Relaxed point defects in Rb2TeBr6 (Fm-3m)

Each is one defect in a periodic cell, named by the atoms that it adds and removes. Nearby atoms may have rearranged, and its site needn't be the most stable one. Unless it was free, the lattice is the bulk crystal's, which may come from another functional.

One interstitial H atom (Br36HRb12Te6, charge +1), relaxed in r2SCAN+rVV10:
55
Lattice="10.7015 -5.3508 5.3508 10.7015 5.3508 -5.3508 5.3508 10.7015 5.3508" pbc="T T T"
Br 10.707 5.349 -2.723
Rb 8.051 2.697 -2.63
Rb 13.447 8.056 -2.563
Br 13.34 5.312 -0.081
Br 16.059 13.358 -0.066
Br 13.373 0.058 0.008
Br 5.404 2.649 -0.018
Br 16.104 2.637 -0.014
Br 10.646 2.736 -0.048
Br 8.036 5.371 -0.039
Te 16.05 5.35 0.016
Br 10.651 8.011 -0.016
Br 15.999 8.057 0.034
Br 2.849 0.054 0.135
Br 18.753 5.399 0.127
Br 13.309 10.719 0.205
Rb 7.993 -2.599 2.603
Rb 13.274 -2.461 2.574
Br 16.048 0.022 2.619
Rb 7.971 7.787 2.611
Rb 18.642 8.103 2.65
Br 16.064 10.744 2.612
Br 5.455 0.043 2.662
Br 10.605 0.048 2.676
Rb 8.032 2.673 2.694
Rb 13.336 2.681 2.658
Rb 18.633 2.679 2.671
Br 5.309 5.297 2.699
Br 10.715 5.324 2.658
Br 15.937 5.311 2.713
Br 21.506 5.372 2.731
Rb 13.381 7.932 2.708
Br 21.396 10.646 2.731
Rb 18.765 13.287 2.733
Br 10.375 10.626 2.898
H 9.161 10.701 4.134
Br 18.644 5.362 5.15
Br 13.311 10.69 5.237
Br 10.604 -2.647 5.296
Br 13.319 -0.068 5.336
Te 16.034 -0.015 5.33
Te 21.312 5.36 5.311
Br 16.035 8.022 5.336
Br 24.089 10.647 5.257
Te 16.006 10.738 5.31
Br 10.722 2.6 5.394
Br 16.013 2.696 5.35
Br 7.989 5.309 5.351
Te 10.701 5.306 5.377
Br 13.4 5.345 5.397
Br 10.682 8.007 5.389
Br 21.332 8.054 5.362
Rb 13.43 2.666 7.942
Br 16.163 5.379 7.948
Te 15.977 5.354 10.628

One interstitial H atom (Br36HRb12Te6, charge -1), loosely relaxed in r2SCAN+rVV10:
55
Lattice="10.7015 -5.3508 5.3508 10.7015 5.3508 -5.3508 5.3508 10.7015 5.3508" pbc="T T T"
Te 10.741 5.334 -5.329
Rb 13.38 8.057 -2.674
Br 10.773 5.413 -2.605
Rb 13.24 2.863 -2.446
Br 18.744 5.389 -0.08
Br 8.043 0.067 0.017
Br 5.341 2.636 0.017
Br 16.108 2.618 -0.034
Br 10.716 2.728 0.03
Te 16.048 5.316 -0.004
Br 8.029 5.351 -0.026
Br 10.753 7.994 0.039
Br 15.893 8.015 0.008
Te 10.704 10.697 -0.004
Br 13.402 10.771 -0.012
Br 18.75 -0.059 0.133
Br 13.334 5.264 0.116
Br 16.16 13.34 0.095
Br 5.265 -0.005 2.643
Br 16.04 -0.023 2.601
Br 21.387 5.335 2.638
Rb 18.789 8.021 2.564
Br 16.082 10.76 2.627
Br 10.755 -0.05 2.687
Rb 8.243 2.647 2.657
Rb 18.725 2.673 2.661
Br 16.129 5.301 2.703
Br 5.238 5.38 2.651
Br 10.599 5.455 2.684
Rb 13.38 7.788 2.716
Rb 8.094 7.93 2.666
Br 10.707 10.742 2.693
Rb 13.36 13.353 2.681
Br 21.717 10.51 2.899
Rb 13.101 2.937 2.953
Br 7.78 5.012 5.05
Br 10.98 8.257 5.141
Br 10.691 -2.651 5.301
Br 13.318 -0.019 5.272
Te 16.024 -0.005 5.303
Br 16.034 2.698 5.271
Br 16.095 8.01 5.313
Br 21.344 8.043 5.34
Br 8.092 10.711 5.336
Te 16.098 10.711 5.327
Br 18.793 10.733 5.274
Br 18.693 5.291 5.372
Br 13.392 5.417 5.386
Br 10.633 2.675 5.454
Te 10.391 5.645 5.642
H 9.33 6.611 6.613
Rb 13.345 2.68 7.77
Rb 13.408 7.936 7.915
Br 16.041 5.301 8.028
Rb 18.742 8.022 7.99

One interstitial H atom (Br36HRb12Te6, atomic moments summing to 0.7 μB), loosely relaxed in r2SCAN+rVV10:
55
Lattice="10.7015 -5.3508 5.3508 10.7015 5.3508 -5.3508 5.3508 10.7015 5.3508" pbc="T T T"
Br 10.225 5.403 -2.665
Rb 13.294 8.272 -2.525
Br 13.336 5.233 -0.283
Br 16.188 2.623 -0.108
Te 16.056 5.339 -0.075
Te 21.35 -0.002 0.016
Br 5.498 2.693 0.046
Br 10.535 2.699 -0.013
Br 15.952 8.046 -0.023
Br 13.364 0.141 0.144
Br 18.736 5.452 0.129
Br 10.797 8.017 0.083
Br 16.19 13.347 0.074
Br 8.053 5.469 0.169
Br 13.394 10.814 0.201
Br 2.648 0.134 0.764
Br 21.518 5.365 2.401
Rb 13.301 -2.499 2.525
Br 10.462 -0.069 2.649
Br 16.277 0.03 2.607
Br 5.661 0.071 2.607
Rb 13.363 2.723 2.617
Br 15.877 5.279 2.643
Br 10.884 5.485 2.642
Rb 7.936 7.854 2.648
Rb 13.474 7.947 2.615
Br 16.228 10.7 2.609
Rb 8.051 2.712 2.665
Rb 18.727 2.803 2.655
Br 5.164 5.41 2.677
Rb 18.757 7.91 2.66
Br 21.21 10.476 2.692
Rb 13.352 13.38 2.654
Rb 18.745 13.221 2.753
Br 9.937 10.7 3.213
H 9.174 10.758 4.501
Br 24.087 10.536 4.928
Br 13.312 10.553 5.042
Br 13.365 -0.102 5.113
Br 18.702 5.263 5.145
Br 10.807 2.624 5.156
Br 8.002 5.211 5.178
Br 10.552 -2.663 5.269
Te 16.059 0.031 5.308
Br 15.934 2.737 5.295
Te 10.704 5.314 5.346
Br 16.146 7.981 5.276
Te 16.005 10.691 5.294
Te 21.389 5.367 5.363
Br 21.296 8.073 5.376
Br 13.41 5.426 5.543
Br 10.568 8.005 5.541
Rb 13.261 2.539 7.896
Rb 13.368 8.033 7.969
Br 16.509 5.335 8.055
